Relaxed crystal structures

Mg2ZrSn (P4/nmm), relaxed in r2SCAN:
{"group": "P4/nmm", "origin": 2, "cell": {"a": 4.378, "c": 9.239}, "sites": [["Zr", "2a", 0.75, 0.25, 0], ["Mg", "2b", 0.75, 0.25, 0.5], ["Mg", "2c", 0.25, 0.25, 0.248], ["Sn", "2c", 0.25, 0.25, 0.759]]}

MgZr4C3 (P63/mmc), no spin, relaxed in r2SCAN:
{"group": "P6_3/mmc", "cell": {"a": 3.347, "c": 26.714}, "sites": [["Mg", "2c", "1/3", "2/3", 0.25], ["Zr", "4f", "1/3", "2/3", 0.0489], ["Zr", "4e", 0, 0, 0.1471], ["C", "2a", 0, 0, 0], ["C", "4f", "2/3", "1/3", 0.1045]]}
